Relaxed point defects in UAl4 (Imma)

Each is one defect in a periodic cell, named by the atoms that it adds and removes. Nearby atoms may have rearranged, and its site needn't be the most stable one. Unless it was free, the lattice is the bulk crystal's, which may come from another functional.

One interstitial H atom (Al16HU4, net moment 0.1 μB), relaxed in r2SCAN with the lattice free:
21
Lattice="-0.008 6.189 -0.0247 -6.6653 -3.1138 6.926 -4.4322 -0.0499 13.8408" pbc="T T T"
Al -2.244 -0.16 4.152
Al -2.238 3.231 4.157
Al -4.453 -1.57 5.326
U -4.46 1.518 5.41
Al -6.652 -0.003 6.935
Al -2.27 3.047 6.912
Al -2.233 6.137 6.883
Al -6.558 2.951 6.987
U -4.45 4.602 8.412
Al -4.424 1.5 8.527
Al -6.663 0.13 9.692
Al -6.681 2.913 9.686
Al -4.424 0.122 11.081
Al -4.454 2.855 11.094
Al -6.77 1.57 12.142
U -6.648 -1.561 12.39
H -6.033 0.344 13.445
U -6.646 1.448 15.279
Al -6.663 4.543 15.479
Al -8.889 -0.247 16.59
Al -8.877 3.184 16.572
